Relaxed structures from a DFT study of the reaction RhCl(CO)2* → Rh(CO)2* + Cl* on Rh(111) precovered with 4.0 NH per nm²

They can include metastable forms and reference structures, such as a clean host or a free molecule. Learned potentials proposed many of the starting structures, and made any amorphous part.

A slab (H4N4Rh64), relaxed in rev-vdW-DF2 with the first 32 atoms held:
72
Lattice="10.7803 0 0 -5.3901 9.336 0 0 0 25" pbc="T T F"
Rh 0 1.556 6
Rh 2.695 1.556 6
Rh 5.39 1.556 6
Rh 8.085 1.556 6
Rh -1.347 3.89 6
Rh 1.347 3.89 6
Rh 4.043 3.89 6
Rh 6.738 3.89 6
Rh -2.695 6.224 6
Rh 0 6.224 6
Rh 2.695 6.224 6
Rh 5.39 6.224 6
Rh -4.043 8.558 6
Rh -1.348 8.558 6
Rh 1.348 8.558 6
Rh 4.043 8.558 6
Rh 1.347 0.778 8.2
Rh 4.043 0.778 8.2
Rh 6.738 0.778 8.2
Rh 9.433 0.778 8.2
Rh 0 3.112 8.2
Rh 2.695 3.112 8.2
Rh 5.39 3.112 8.2
Rh 8.085 3.112 8.2
Rh -1.347 5.446 8.2
Rh 1.347 5.446 8.2
Rh 4.043 5.446 8.2
Rh 6.738 5.446 8.2
Rh -2.695 7.78 8.2
Rh 0 7.78 8.2
Rh 2.695 7.78 8.2
Rh 5.39 7.78 8.2
Rh 4.042 7.008 10.337
Rh -2.701 9.333 10.331
Rh -1.344 2.336 10.353
Rh 1.334 2.325 10.377
Rh 4.035 2.324 10.368
Rh 6.747 2.337 10.363
Rh -2.691 4.672 10.367
Rh -0.007 4.668 10.383
Rh 2.694 4.67 10.363
Rh 5.389 4.674 10.356
Rh -4.037 7.012 10.403
Rh -1.354 7.006 10.371
Rh 1.347 7.004 10.387
Rh -5.386 9.329 10.402
Rh -0.002 9.33 10.357
Rh 2.703 9.33 10.388
Rh 5.426 1.567 12.525
Rh 4.034 3.845 12.525
Rh 1.41 3.889 12.534
Rh 6.651 3.888 12.529
Rh 1.285 8.568 12.531
Rh 8.035 1.531 12.62
Rh -0.035 1.571 12.595
Rh 2.676 1.6 12.629
Rh -2.713 6.18 12.623
Rh 0.006 6.24 12.637
Rh 2.645 6.186 12.622
Rh 5.418 6.194 12.618
Rh 4.037 8.536 12.603
Rh -4.029 8.559 12.601
Rh -1.329 8.592 12.619
Rh -1.357 3.88 12.749
N 2.699 0.028 13.813
N 4.026 6.962 13.792
N 9.387 2.225 13.861
N -1.344 5.514 13.88
H 2.7 0.039 14.84
H 4.027 6.968 14.819
H 9.386 2.136 14.885
H -1.353 5.572 14.905
